Relaxed structures from a DFT study of interstitial N at the coincidence interface of C54 TiSi2(001) with two sheets of graphene

They can include metastable forms and reference structures, such as a clean host or a free molecule. Learned potentials proposed many of the starting structures, and made any amorphous part.

A periodic cell (C48NSi42Ti21), relaxed in r2SCAN+rVV10 with the first 33 atoms held:
112
Lattice="7.103 4.1253 0 -7.1453 4.1253 0 0.7723 -0.3913 22.6461" pbc="T T T"
C 6.3 3.184 16.144
C 0.373 1.12 16.191
C 2.747 1.121 16.25
C -0.817 1.809 16.179
C 1.558 1.809 16.234
C 3.932 1.809 16.219
C -0.826 3.184 16.191
C 1.55 3.184 16.238
C 3.924 3.184 16.204
C -2.015 3.872 16.206
C 0.36 3.873 16.208
C 2.735 3.872 16.236
C 5.109 3.873 16.162
C 7.485 3.872 16.178
C -2.023 5.246 16.186
C 0.351 5.247 16.192
C 5.1 5.247 16.18
C -0.837 5.934 16.155
C 1.536 5.935 16.239
C 3.912 5.934 16.238
C 1.527 7.309 16.238
C -3.199 3.184 16.254
C -4.39 3.873 16.267
C 2.726 5.246 16.253
Ti 2.7 6.632 19.547
Si 2.602 1.173 19.602
Ti 0.351 2.51 19.553
Ti 5.094 2.506 19.554
Si -1.908 3.836 19.601
Si 2.838 3.839 19.601
Si 7.571 3.85 19.591
Si 0.211 5.307 19.597
Si 4.976 5.291 19.595
Ti 0.771 0.836 1.17
Si -1.574 2.218 1.176
Si 3.173 2.22 1.176
Si -4.03 3.58 1.173
Si 0.719 3.583 1.177
Si 5.47 3.581 1.179
Ti -1.626 4.963 1.172
Ti 3.123 4.965 1.174
Si 0.776 6.347 1.173
Si -0.448 1.506 3.286
Ti -2.801 2.898 3.283
Ti 1.947 2.911 3.292
Si -5.15 4.291 3.291
Si -0.407 4.302 3.292
Si 4.346 4.298 3.289
Si -2.849 5.628 3.287
Si 1.897 5.644 3.291
Ti -0.451 7.025 3.296
Si 1.913 1.511 5.394
Ti -0.438 2.895 5.388
Ti 4.322 2.905 5.389
Si -2.758 4.283 5.401
Si 1.946 4.329 5.419
Si 6.685 4.294 5.422
Si -0.458 5.637 5.443
Si 4.273 5.63 5.432
Ti 1.928 7.029 5.424
Si 0.753 2.252 7.518
Si 3.045 3.436 7.46
Si -1.614 3.504 7.518
Si -6.322 3.73 7.493
Ti -3.998 4.975 7.518
Si -1.685 6.298 7.482
Si -3.909 2.367 7.558
Ti 5.469 4.92 7.595
Ti 0.751 4.993 7.627
Si 3.082 4.864 9.333
Si -0.264 6.911 9.351
Si 0.589 3.445 9.592
Ti -1.764 4.887 9.625
Ti 0.771 0.949 9.726
Si 3.146 2.224 9.699
Si -1.617 2.142 9.817
Si -4.248 3.65 9.759
N -2.671 3.376 10.461
Ti 5.049 3.821 10.744
C 6.335 4.438 12.741
C 0.427 1.002 12.832
C -1.991 6.49 12.807
C -0.8 7.182 12.758
C 0.408 2.373 12.927
C 3.96 3.061 12.87
C 3.954 4.44 12.9
C 0.395 5.125 12.912
C 5.141 5.134 12.861
C 0.395 6.496 12.863
C -1.969 2.379 13.041
C 2.776 2.37 12.994
C -0.785 3.061 12.994
C 1.593 3.061 12.975
C -5.538 4.438 12.979
C -0.794 4.434 12.956
C 1.583 4.439 12.968
C -1.985 5.116 12.972
C 2.763 5.131 13.006
C 1.571 7.184 12.999
C -3.162 4.438 13.143
C -4.355 5.127 13.081
C 2.759 6.5 13.105
C -3.154 3.063 13.168
Si 1.553 1.844 21.705
Si -0.857 3.173 21.704
Si 3.89 3.176 21.705
Ti -3.226 4.571 21.657
Ti 1.523 4.572 21.656
Ti 6.274 4.57 21.666
Si -0.844 5.968 21.704
Si 3.907 5.963 21.697
Si 1.494 7.304 21.696

A periodic cell (C48NSi42Ti21), relaxed in r2SCAN+rVV10 with the first 33 atoms held:
112
Lattice="7.103 4.1253 0 -7.1453 4.1253 0 0.7723 -0.3913 22.6461" pbc="T T T"
C 6.3 3.184 16.144
C 0.373 1.12 16.191
C 2.747 1.121 16.25
C -0.817 1.809 16.179
C 1.558 1.809 16.234
C 3.932 1.809 16.219
C -0.826 3.184 16.191
C 1.55 3.184 16.238
C 3.924 3.184 16.204
C -2.015 3.872 16.206
C 0.36 3.873 16.208
C 2.735 3.872 16.236
C 5.109 3.873 16.162
C 7.485 3.872 16.178
C -2.023 5.246 16.186
C 0.351 5.247 16.192
C 5.1 5.247 16.18
C -0.837 5.934 16.155
C 1.536 5.935 16.239
C 3.912 5.934 16.238
C 1.527 7.309 16.238
C -3.199 3.184 16.254
C -4.39 3.873 16.267
C 2.726 5.246 16.253
Ti 2.7 6.632 19.547
Si 2.602 1.173 19.602
Ti 0.351 2.51 19.553
Ti 5.094 2.506 19.554
Si -1.908 3.836 19.601
Si 2.838 3.839 19.601
Si 7.571 3.85 19.591
Si 0.211 5.307 19.597
Si 4.976 5.291 19.595
Ti 0.77 0.829 1.181
Si -1.575 2.212 1.191
Si 3.178 2.214 1.186
Si -4.034 3.571 1.181
Si 0.719 3.574 1.192
Si 5.477 3.569 1.189
Ti -1.624 4.954 1.187
Ti 3.124 4.957 1.18
Si 0.776 6.341 1.185
Si -0.444 1.503 3.31
Ti -2.803 2.891 3.305
Ti 1.949 2.895 3.313
Si -5.145 4.296 3.299
Si -0.404 4.287 3.317
Si 4.345 4.276 3.293
Si -2.856 5.608 3.306
Si 1.897 5.625 3.295
Ti -0.449 7.012 3.318
Si 1.928 1.498 5.438
Ti -0.439 2.89 5.433
Ti 4.333 2.887 5.409
Si -2.764 4.286 5.446
Si 1.948 4.311 5.438
Si 6.696 4.29 5.444
Si 4.3 5.592 5.412
Ti 1.919 7.017 5.408
Si -0.473 5.619 5.477
Si -3.867 2.347 7.449
Si 3.073 3.457 7.468
Si -6.312 3.667 7.511
Si 0.759 2.263 7.553
Si -1.617 3.502 7.616
Ti -3.999 4.945 7.643
Ti 5.49 4.915 7.642
Si -1.689 6.282 7.552
Ti 0.757 4.997 7.665
Si 3.18 5.025 9.32
Si -0.247 6.902 9.426
Ti 0.927 0.955 9.683
Si 3.198 2.552 9.736
Si -4.429 3.262 9.707
Si 0.683 3.483 9.654
Ti -1.83 4.896 9.688
Si -1.48 2.268 9.825
N -3.974 4.941 9.91
Ti 5.089 3.996 10.749
C -2.008 5.182 12.726
C -2.013 6.567 12.662
C -0.822 7.256 12.744
C 3.936 3.135 12.773
C -0.815 4.503 12.822
C 6.311 4.508 12.81
C 0.398 1.075 12.906
C 2.752 2.441 12.91
C -0.808 3.136 12.948
C -3.187 4.505 12.905
C 3.929 4.51 12.886
C 0.372 5.197 12.876
C 5.117 5.201 12.88
C 0.369 6.567 12.861
C 0.384 2.446 12.975
C -1.993 2.453 12.966
C -3.181 3.137 13.012
C 1.569 3.132 12.982
C -5.563 4.508 12.968
C 1.558 4.51 12.975
C -4.379 5.198 12.954
C 2.738 5.2 13.002
C 2.733 6.57 13.048
C 1.543 7.255 12.991
Si 1.554 1.839 21.711
Si -0.861 3.168 21.711
Si 3.886 3.168 21.71
Ti -3.228 4.566 21.661
Ti 1.522 4.566 21.664
Ti 6.272 4.565 21.674
Si -0.846 5.959 21.71
Si 3.907 5.959 21.702
Si 1.491 7.299 21.7

A periodic cell (C48NSi42Ti21), relaxed in r2SCAN+rVV10 with the first 33 atoms held:
112
Lattice="7.103 4.1253 0 -7.1453 4.1253 0 0.7723 -0.3913 22.6461" pbc="T T T"
C 6.3 3.184 16.144
C 0.373 1.12 16.191
C 2.747 1.121 16.25
C -0.817 1.809 16.179
C 1.558 1.809 16.234
C 3.932 1.809 16.219
C -0.826 3.184 16.191
C 1.55 3.184 16.238
C 3.924 3.184 16.204
C -2.015 3.872 16.206
C 0.36 3.873 16.208
C 2.735 3.872 16.236
C 5.109 3.873 16.162
C 7.485 3.872 16.178
C -2.023 5.246 16.186
C 0.351 5.247 16.192
C 5.1 5.247 16.18
C -0.837 5.934 16.155
C 1.536 5.935 16.239
C 3.912 5.934 16.238
C 1.527 7.309 16.238
C -3.199 3.184 16.254
C -4.39 3.873 16.267
C 2.726 5.246 16.253
Ti 2.7 6.632 19.547
Si 2.602 1.173 19.602
Ti 0.351 2.51 19.553
Ti 5.094 2.506 19.554
Si -1.908 3.836 19.601
Si 2.838 3.839 19.601
Si 7.571 3.85 19.591
Si 0.211 5.307 19.597
Si 4.976 5.291 19.595
Ti 0.766 0.836 1.18
Si -1.58 2.216 1.19
Si 3.169 2.218 1.19
Si -4.037 3.579 1.183
Si 0.711 3.582 1.189
Si 5.47 3.579 1.19
Ti -1.63 4.961 1.192
Ti 3.12 4.962 1.185
Si 0.775 6.345 1.184
Si -0.457 1.5 3.303
Ti -2.809 2.901 3.298
Ti 1.937 2.9 3.31
Si -5.155 4.295 3.303
Si -0.407 4.301 3.321
Si 4.335 4.274 3.305
Si -2.857 5.631 3.317
Si 1.892 5.635 3.301
Ti -0.455 7.015 3.312
Si 1.911 1.509 5.429
Ti -0.44 2.893 5.421
Ti 4.329 2.899 5.447
Si -2.773 4.296 5.438
Si 1.929 4.314 5.442
Si 6.708 4.286 5.428
Si 4.283 5.611 5.396
Ti 1.912 7.019 5.427
Si -0.499 5.627 5.482
Si -3.876 2.347 7.474
Si 3.034 3.519 7.516
Si 0.728 7.724 7.549
Si 0.706 2.212 7.556
Si -1.637 3.512 7.579
Ti 5.471 4.947 7.555
Ti -4.017 4.979 7.587
Ti 0.702 4.964 7.633
Si -1.655 6.394 7.683
Si 3.458 5.046 9.377
Si 0.096 6.696 9.61
Ti 0.915 0.852 9.722
Si -1.355 2.187 9.721
Si 3.303 2.345 9.666
Si 0.96 3.409 9.662
Si -4.122 3.459 9.69
Ti -1.744 4.849 9.719
N 0.339 4.997 9.896
Ti 5.279 3.832 10.686
C 6.49 4.417 12.714
C -1.834 6.474 12.682
C -0.642 7.162 12.731
C 0.578 0.985 12.804
C 4.116 3.043 12.782
C -1.825 5.092 12.766
C 5.293 5.11 12.787
C -1.815 2.36 12.893
C 0.564 2.353 12.926
C 2.933 2.351 12.916
C -0.629 3.042 12.924
C -5.384 4.416 12.893
C -3.01 4.413 12.878
C -0.635 4.413 12.895
C 4.107 4.418 12.856
C -4.2 5.107 12.913
C 0.546 6.474 12.897
C -3.002 3.042 12.963
C 1.749 3.039 13.003
C 1.737 4.417 13.045
C 0.55 5.105 12.975
C 2.919 5.107 13.016
C 2.913 6.478 13.027
C 1.724 7.164 12.968
Si 1.554 1.844 21.712
Si -0.861 3.173 21.712
Si 3.887 3.173 21.711
Ti -3.228 4.571 21.664
Ti 1.522 4.57 21.662
Ti 6.273 4.569 21.674
Si -0.844 5.965 21.711
Si 3.908 5.963 21.702
Si 1.492 7.302 21.701

A periodic cell (C48NSi42Ti21), relaxed in r2SCAN+rVV10 with the first 33 atoms held:
112
Lattice="7.103 4.1253 0 -7.1453 4.1253 0 0.7723 -0.3913 22.6461" pbc="T T T"
C 6.3 3.184 16.144
C 0.373 1.12 16.191
C 2.747 1.121 16.25
C -0.817 1.809 16.179
C 1.558 1.809 16.234
C 3.932 1.809 16.219
C -0.826 3.184 16.191
C 1.55 3.184 16.238
C 3.924 3.184 16.204
C -2.015 3.872 16.206
C 0.36 3.873 16.208
C 2.735 3.872 16.236
C 5.109 3.873 16.162
C 7.485 3.872 16.178
C -2.023 5.246 16.186
C 0.351 5.247 16.192
C 5.1 5.247 16.18
C -0.837 5.934 16.155
C 1.536 5.935 16.239
C 3.912 5.934 16.238
C 1.527 7.309 16.238
C -3.199 3.184 16.254
C -4.39 3.873 16.267
C 2.726 5.246 16.253
Ti 2.7 6.632 19.547
Si 2.602 1.173 19.602
Ti 0.351 2.51 19.553
Ti 5.094 2.506 19.554
Si -1.908 3.836 19.601
Si 2.838 3.839 19.601
Si 7.571 3.85 19.591
Si 0.211 5.307 19.597
Si 4.976 5.291 19.595
Ti 0.772 0.838 1.173
Si -1.575 2.216 1.183
Si 3.177 2.217 1.178
Si -4.028 3.58 1.174
Si 0.715 3.584 1.181
Si 5.477 3.58 1.19
Ti -1.624 4.961 1.18
Ti 3.125 4.963 1.178
Si 0.777 6.346 1.18
Si -0.441 1.513 3.292
Ti -2.803 2.899 3.289
Ti 1.949 2.908 3.288
Si -5.155 4.288 3.288
Si -0.4 4.306 3.314
Si 4.34 4.286 3.3
Si -2.851 5.625 3.3
Si 1.9 5.637 3.296
Ti -0.449 7.015 3.312
Si 1.919 1.509 5.383
Ti -0.442 2.9 5.415
Ti 4.351 2.886 5.415
Si -2.749 4.293 5.413
Si 1.952 4.315 5.425
Si 6.701 4.302 5.417
Si 4.268 5.622 5.409
Ti 1.922 7.03 5.42
Si -0.486 5.626 5.492
Si 3.063 3.397 7.447
Si 0.748 2.221 7.515
Si -3.911 2.35 7.533
Ti -4.024 4.946 7.514
Ti 5.45 4.942 7.531
Si 0.646 7.722 7.527
Si -1.623 3.541 7.583
Ti 0.78 4.983 7.662
Si -1.656 6.398 7.706
Si 3.182 4.854 9.287
Si 0.712 3.431 9.628
Ti 0.871 0.883 9.686
Si -1.5 2.195 9.706
Si 3.353 2.16 9.657
Si -3.903 3.63 9.712
Si 0.279 6.716 9.718
Ti -1.574 4.873 9.766
N -5.428 3.377 10.486
Ti 5.211 3.826 10.619
C -1.927 6.517 12.63
C 4.017 3.083 12.727
C -1.929 5.131 12.685
C -0.73 4.453 12.755
C 4.009 4.46 12.798
C 6.403 4.455 12.792
C 5.201 5.15 12.763
C -0.734 7.204 12.776
C -1.912 2.401 12.87
C 0.467 2.392 12.949
C 2.837 2.39 12.916
C -0.725 3.081 12.854
C -3.108 4.454 12.917
C 0.455 5.149 12.901
C 0.482 1.019 12.986
C -3.097 3.083 13.009
C 1.653 3.082 12.966
C 1.642 4.46 12.972
C -4.296 5.147 13.039
C 2.824 5.151 12.99
C 0.449 6.518 12.983
C 2.82 6.517 13.125
C -5.482 4.46 13.15
C 1.624 7.204 13.17
Si 1.554 1.845 21.707
Si -0.857 3.173 21.707
Si 3.889 3.174 21.707
Ti -3.226 4.571 21.659
Ti 1.524 4.572 21.658
Ti 6.274 4.569 21.672
Si -0.843 5.967 21.707
Si 3.907 5.962 21.699
Si 1.493 7.303 21.698

A periodic cell (C48NSi42Ti21), relaxed in r2SCAN+rVV10 with the first 33 atoms held:
112
Lattice="7.103 4.1253 0 -7.1453 4.1253 0 0.7723 -0.3913 22.6461" pbc="T T T"
C 6.3 3.184 16.144
C 0.373 1.12 16.191
C 2.747 1.121 16.25
C -0.817 1.809 16.179
C 1.558 1.809 16.234
C 3.932 1.809 16.219
C -0.826 3.184 16.191
C 1.55 3.184 16.238
C 3.924 3.184 16.204
C -2.015 3.872 16.206
C 0.36 3.873 16.208
C 2.735 3.872 16.236
C 5.109 3.873 16.162
C 7.485 3.872 16.178
C -2.023 5.246 16.186
C 0.351 5.247 16.192
C 5.1 5.247 16.18
C -0.837 5.934 16.155
C 1.536 5.935 16.239
C 3.912 5.934 16.238
C 1.527 7.309 16.238
C -3.199 3.184 16.254
C -4.39 3.873 16.267
C 2.726 5.246 16.253
Ti 2.7 6.632 19.547
Si 2.602 1.173 19.602
Ti 0.351 2.51 19.553
Ti 5.094 2.506 19.554
Si -1.908 3.836 19.601
Si 2.838 3.839 19.601
Si 7.571 3.85 19.591
Si 0.211 5.307 19.597
Si 4.976 5.291 19.595
Ti 0.777 0.83 1.169
Si -1.568 2.211 1.176
Si 3.179 2.211 1.172
Si -4.022 3.573 1.174
Si 0.722 3.579 1.17
Si 5.476 3.575 1.179
Ti -1.621 4.957 1.171
Ti 3.129 4.958 1.177
Si 0.782 6.34 1.172
Si -0.442 1.495 3.284
Ti -2.793 2.885 3.284
Ti 1.949 2.901 3.277
Si -5.144 4.282 3.287
Si -0.399 4.294 3.285
Si 4.352 4.286 3.295
Si -2.845 5.624 3.285
Si 1.901 5.629 3.294
Ti -0.441 7.016 3.295
Si 1.915 1.515 5.38
Ti -0.433 2.888 5.379
Ti 4.332 2.892 5.401
Si -2.745 4.281 5.39
Si 1.97 4.304 5.416
Si 6.697 4.282 5.432
Si -0.453 5.624 5.438
Si 4.276 5.607 5.436
Ti 1.933 7.022 5.42
Si 0.747 2.229 7.499
Si 3.069 3.418 7.479
Si -1.644 3.498 7.525
Si -6.292 3.719 7.508
Ti -3.988 4.97 7.486
Si -1.673 6.261 7.515
Si -3.908 2.382 7.559
Ti 5.498 4.909 7.605
Ti 0.779 5.008 7.599
Si 3.096 4.929 9.337
Si -0.272 6.932 9.371
Si 0.95 3.506 9.537
Ti 0.758 1.001 9.715
Si 3.257 2.111 9.743
Ti -1.55 4.761 9.671
Si -1.753 2.156 9.793
Si -4.062 3.765 9.757
N -0.457 3.136 10.47
Ti 5.008 3.89 10.744
C 3.876 3.136 12.848
C 6.254 4.517 12.773
C 5.058 5.212 12.839
C -2.071 6.568 12.82
C -0.883 7.26 12.792
C 0.339 1.085 12.906
C -5.622 4.516 12.935
C 3.87 4.516 12.855
C 0.308 6.57 12.894
C 1.487 7.261 12.928
C 2.693 2.448 12.996
C -2.05 2.457 13.032
C -3.239 3.139 13.044
C -3.248 4.512 13.036
C 1.499 4.514 13.039
C -4.438 5.203 13.011
C -2.061 5.193 12.983
C 0.311 5.202 13.023
C 2.678 5.205 12.96
C 2.675 6.575 12.985
C 0.325 2.447 13.092
C -0.868 3.137 13.14
C 1.509 3.135 13.08
C -0.876 4.512 13.097
Si 1.551 1.839 21.704
Si -0.858 3.168 21.704
Si 3.89 3.171 21.705
Ti -3.227 4.565 21.658
Ti 1.522 4.569 21.653
Ti 6.274 4.565 21.665
Si -0.843 5.964 21.703
Si 3.908 5.959 21.698
Si 1.492 7.298 21.696

A slab (C48NSi42Ti21), relaxed in r2SCAN+rVV10 with the first 33 atoms held:
112
Lattice="7.103 4.1253 0 -7.1453 4.1253 0 0 0 32.85" pbc="T T F"
C 0.373 1.12 9.804
C -0.817 1.809 9.791
C 1.558 1.809 9.846
C -0.826 3.184 9.804
C 1.55 3.184 9.85
C 3.924 3.184 9.816
C -2.015 3.872 9.819
C 0.36 3.873 9.82
C 2.735 3.872 9.849
C 5.109 3.873 9.774
C -2.023 5.246 9.799
C 0.351 5.247 9.805
C 5.1 5.247 9.793
C -3.213 5.934 9.832
C -0.837 5.934 9.768
C -0.845 7.309 9.757
C 0.34 7.997 9.791
C -3.199 3.184 9.867
C -4.39 3.873 9.879
C -4.398 5.246 9.863
C 2.726 5.246 9.866
C 1.536 5.935 9.852
C 3.912 5.934 9.851
C 1.527 7.309 9.851
Ti 0.351 2.51 13.166
Si -1.908 3.836 13.214
Si 2.838 3.839 13.213
Si -4.543 5.298 13.215
Si 0.211 5.307 13.21
Si 4.976 5.291 13.208
Ti -2.051 6.631 13.166
Ti 2.7 6.632 13.16
Si 0.426 7.975 13.204
C 0.291 1.126 6.491
C -2.092 2.5 6.496
C 0.283 2.5 6.495
C 2.657 2.5 6.508
C -3.282 3.188 6.511
C -0.907 3.188 6.49
C 1.468 3.188 6.505
C 3.842 3.188 6.496
C -5.665 4.562 6.504
C -3.29 4.562 6.507
C -0.915 4.562 6.486
C 1.459 4.562 6.504
C 3.834 4.562 6.499
C 6.209 4.562 6.479
C -4.48 5.251 6.511
C -2.105 5.251 6.489
C 0.27 5.251 6.489
C 2.645 5.251 6.51
C 5.019 5.251 6.489
C -2.113 6.625 6.482
C 0.262 6.625 6.486
C 2.636 6.625 6.514
C -0.928 7.314 6.475
C 1.446 7.314 6.504
Si 1.554 1.844 15.323
Si -0.857 3.174 15.322
Si 3.89 3.173 15.323
Ti -3.225 4.57 15.274
Ti 1.525 4.572 15.277
Ti 6.274 4.568 15.285
Si -0.841 5.966 15.324
Si 3.909 5.965 15.315
Si 1.491 7.3 15.316
Si -0.801 1.824 17.446
Si -3.258 3.188 17.436
Ti -5.602 4.572 17.441
Ti -0.85 4.567 17.447
Ti 3.898 4.569 17.441
Si -3.197 5.949 17.445
Si 1.554 5.956 17.448
Si 1.492 3.191 17.453
Si -0.897 7.31 17.45
Si 0.329 1.13 19.568
Ti -2.03 2.514 19.552
Ti 2.728 2.515 19.566
Si -4.378 3.905 19.553
Si 0.375 3.903 19.589
Si 5.125 3.898 19.555
Si -2.073 5.236 19.57
Si 2.673 5.233 19.564
Ti 0.328 6.626 19.574
Ti 0.348 2.502 21.722
Si -6.77 3.913 21.677
Si -1.976 3.91 21.693
Si 2.772 3.92 21.725
Si -4.44 5.233 21.681
Si 0.295 5.234 21.747
Si 5.033 5.225 21.664
Ti -2.035 6.631 21.687
Ti 2.69 6.641 21.665
Si -3.084 2.038 23.717
Si 1.614 1.812 23.842
Ti -3.207 4.596 23.837
Ti 6.246 4.599 23.81
Si 1.481 7.332 23.788
Si 3.914 3.046 23.874
Si -0.839 3.166 23.917
Ti 1.56 4.527 23.91
Si -0.844 6.044 23.891
Si 3.773 4.729 25.589
Si 1.649 6.065 25.873
Si 1.273 2.9 25.978
Ti -5.705 4.452 26.012
Ti -0.719 4.642 26.027
Si -0.864 1.748 26.129
Si -3.211 3.296 26.071
Ti -1.367 7.399 26.236
Si -3.299 5.682 26.291
N 0.248 6.522 26.758

A slab (C48NSi42Ti21), relaxed in r2SCAN+rVV10 with the first 33 atoms held:
112
Lattice="7.103 4.1253 0 -7.1453 4.1253 0 0 0 32.85" pbc="T T F"
C 0.373 1.12 9.804
C -0.817 1.809 9.791
C 1.558 1.809 9.846
C -0.826 3.184 9.804
C 1.55 3.184 9.85
C 3.924 3.184 9.816
C -2.015 3.872 9.819
C 0.36 3.873 9.82
C 2.735 3.872 9.849
C 5.109 3.873 9.774
C -2.023 5.246 9.799
C 0.351 5.247 9.805
C 5.1 5.247 9.793
C -3.213 5.934 9.832
C -0.837 5.934 9.768
C -0.845 7.309 9.757
C 0.34 7.997 9.791
C -3.199 3.184 9.867
C -4.39 3.873 9.879
C -4.398 5.246 9.863
C 2.726 5.246 9.866
C 1.536 5.935 9.852
C 3.912 5.934 9.851
C 1.527 7.309 9.851
Ti 0.351 2.51 13.166
Si -1.908 3.836 13.214
Si 2.838 3.839 13.213
Si -4.543 5.298 13.215
Si 0.211 5.307 13.21
Si 4.976 5.291 13.208
Ti -2.051 6.631 13.166
Ti 2.7 6.632 13.16
Si 0.426 7.975 13.204
C -0.871 0.505 6.479
C -2.061 1.194 6.489
C 0.314 1.193 6.491
C -4.444 2.568 6.514
C -2.069 2.568 6.496
C 0.306 2.568 6.495
C 2.68 2.568 6.508
C -5.634 3.256 6.504
C -3.259 3.256 6.51
C -0.884 3.256 6.491
C 1.491 3.256 6.505
C 3.865 3.256 6.496
C -5.642 4.63 6.505
C -3.267 4.63 6.507
C -0.892 4.63 6.486
C 1.482 4.63 6.504
C 3.857 4.63 6.499
C -4.457 5.319 6.511
C -2.082 5.319 6.489
C 0.293 5.319 6.49
C 2.667 5.319 6.51
C -2.09 6.693 6.482
C 0.285 6.693 6.486
C -0.905 7.381 6.476
Si 1.554 1.843 15.323
Si -0.859 3.171 15.322
Si 3.891 3.173 15.322
Ti -3.225 4.569 15.274
Ti 1.523 4.57 15.279
Ti 6.274 4.568 15.285
Si -0.842 5.966 15.322
Si 3.908 5.963 15.315
Si 1.491 7.3 15.315
Si -0.798 1.824 17.446
Si -3.256 3.184 17.439
Ti -5.599 4.569 17.44
Ti -0.85 4.568 17.442
Ti 3.898 4.569 17.441
Si -3.198 5.951 17.447
Si 1.552 5.955 17.448
Si 1.495 3.188 17.454
Si -0.899 7.31 17.452
Si 0.327 1.111 19.561
Ti -2.027 2.51 19.555
Ti 2.725 2.508 19.574
Si -4.376 3.897 19.559
Si 0.368 3.904 19.575
Si 5.122 3.904 19.563
Si -2.074 5.237 19.562
Si 2.674 5.234 19.563
Ti 0.324 6.627 19.578
Ti 0.349 2.493 21.679
Si -1.995 3.904 21.694
Si 2.761 3.926 21.72
Si -4.434 5.212 21.691
Si 0.297 5.236 21.735
Si 5.036 5.235 21.689
Ti -2.042 6.632 21.679
Ti 2.698 6.625 21.674
Si 0.334 8.023 21.702
Si 1.608 1.848 23.801
Si -3.135 1.989 23.796
Si -0.844 3.139 23.785
Si -5.546 3.254 23.776
Si 3.913 3.077 23.858
Ti -3.205 4.598 23.88
Ti 1.527 4.556 23.9
Ti 6.25 4.587 23.851
Si -0.891 5.984 23.878
Si 3.558 4.637 25.631
Si 0.787 6.275 25.752
Si 1.212 2.943 25.863
Ti -1.006 4.376 25.937
Ti -5.671 4.577 25.975
Si -3.492 3.155 26.138
Ti -1.508 7.343 26.156
Si -0.893 1.633 26.344
Si -3.45 5.757 26.292
N -1.923 2.937 26.903

A slab (C48NSi42Ti21), relaxed in r2SCAN+rVV10 with the first 33 atoms held:
112
Lattice="7.103 4.1253 0 -7.1453 4.1253 0 0 0 32.85" pbc="T T F"
C 0.373 1.12 9.804
C -0.817 1.809 9.791
C 1.558 1.809 9.846
C -0.826 3.184 9.804
C 1.55 3.184 9.85
C 3.924 3.184 9.816
C -2.015 3.872 9.819
C 0.36 3.873 9.82
C 2.735 3.872 9.849
C 5.109 3.873 9.774
C -2.023 5.246 9.799
C 0.351 5.247 9.805
C 5.1 5.247 9.793
C -3.213 5.934 9.832
C -0.837 5.934 9.768
C -0.845 7.309 9.757
C 0.34 7.997 9.791
C -3.199 3.184 9.867
C -4.39 3.873 9.879
C -4.398 5.246 9.863
C 2.726 5.246 9.866
C 1.536 5.935 9.852
C 3.912 5.934 9.851
C 1.527 7.309 9.851
Ti 0.351 2.51 13.166
Si -1.908 3.836 13.214
Si 2.838 3.839 13.213
Si -4.543 5.298 13.215
Si 0.211 5.307 13.21
Si 4.976 5.291 13.208
Ti -2.051 6.631 13.166
Ti 2.7 6.632 13.16
Si 0.426 7.975 13.204
C 0.287 1.107 6.483
C -2.096 2.481 6.489
C 0.279 2.481 6.487
C 2.654 2.481 6.502
C -3.285 3.17 6.504
C -0.911 3.17 6.483
C 1.464 3.17 6.498
C 3.839 3.17 6.49
C -5.669 4.544 6.497
C -3.294 4.544 6.501
C -0.919 4.544 6.479
C 1.456 4.544 6.497
C 3.83 4.544 6.492
C 6.205 4.544 6.471
C -4.483 5.232 6.505
C -2.109 5.232 6.484
C 0.266 5.232 6.482
C 2.641 5.232 6.503
C 5.016 5.232 6.481
C -2.117 6.606 6.477
C 0.258 6.606 6.479
C 2.632 6.606 6.507
C -0.932 7.295 6.468
C 1.443 7.295 6.497
Si 1.555 1.844 15.322
Si -0.858 3.172 15.323
Si 3.89 3.173 15.323
Ti -3.226 4.569 15.275
Ti 1.523 4.571 15.277
Ti 6.274 4.568 15.286
Si -0.842 5.966 15.324
Si 3.909 5.964 15.315
Si 1.49 7.299 15.315
Si -0.799 1.822 17.447
Si -3.258 3.186 17.438
Ti -5.599 4.572 17.437
Ti -0.851 4.568 17.447
Ti 3.901 4.569 17.442
Si -3.197 5.951 17.448
Si 1.556 5.955 17.449
Si 1.493 3.192 17.454
Si -0.893 7.309 17.453
Ti -2.03 2.511 19.55
Si 0.33 1.119 19.563
Ti 2.722 2.51 19.57
Si -4.378 3.907 19.555
Si 0.371 3.906 19.583
Si 5.123 3.89 19.561
Si -2.075 5.238 19.574
Si 2.675 5.224 19.564
Ti 0.33 6.622 19.581
Ti 0.348 2.509 21.699
Si -1.981 3.908 21.69
Si 2.763 3.906 21.737
Si -4.448 5.234 21.695
Si 5.036 5.223 21.657
Ti -2.037 6.629 21.702
Ti 2.689 6.629 21.654
Si 0.338 8.023 21.686
Si 0.301 5.236 21.76
Si -3.12 2.005 23.708
Si 1.579 1.886 23.823
Si -5.548 3.24 23.772
Ti -3.206 4.606 23.835
Ti 6.241 4.599 23.794
Si -0.86 3.143 23.857
Si 3.957 3.08 23.929
Ti 1.575 4.578 23.917
Si -0.864 6.002 23.933
Si 3.735 4.793 25.625
Si 0.897 6.253 25.809
Ti -5.538 4.604 25.941
Si 1.341 3.083 26.01
Si -3.269 3.239 26.025
Ti -0.91 4.433 25.998
Si -0.811 1.81 26.071
Ti 5.829 3.385 26.166
Si -3.176 5.761 26.316
N 2.382 2.043 26.928
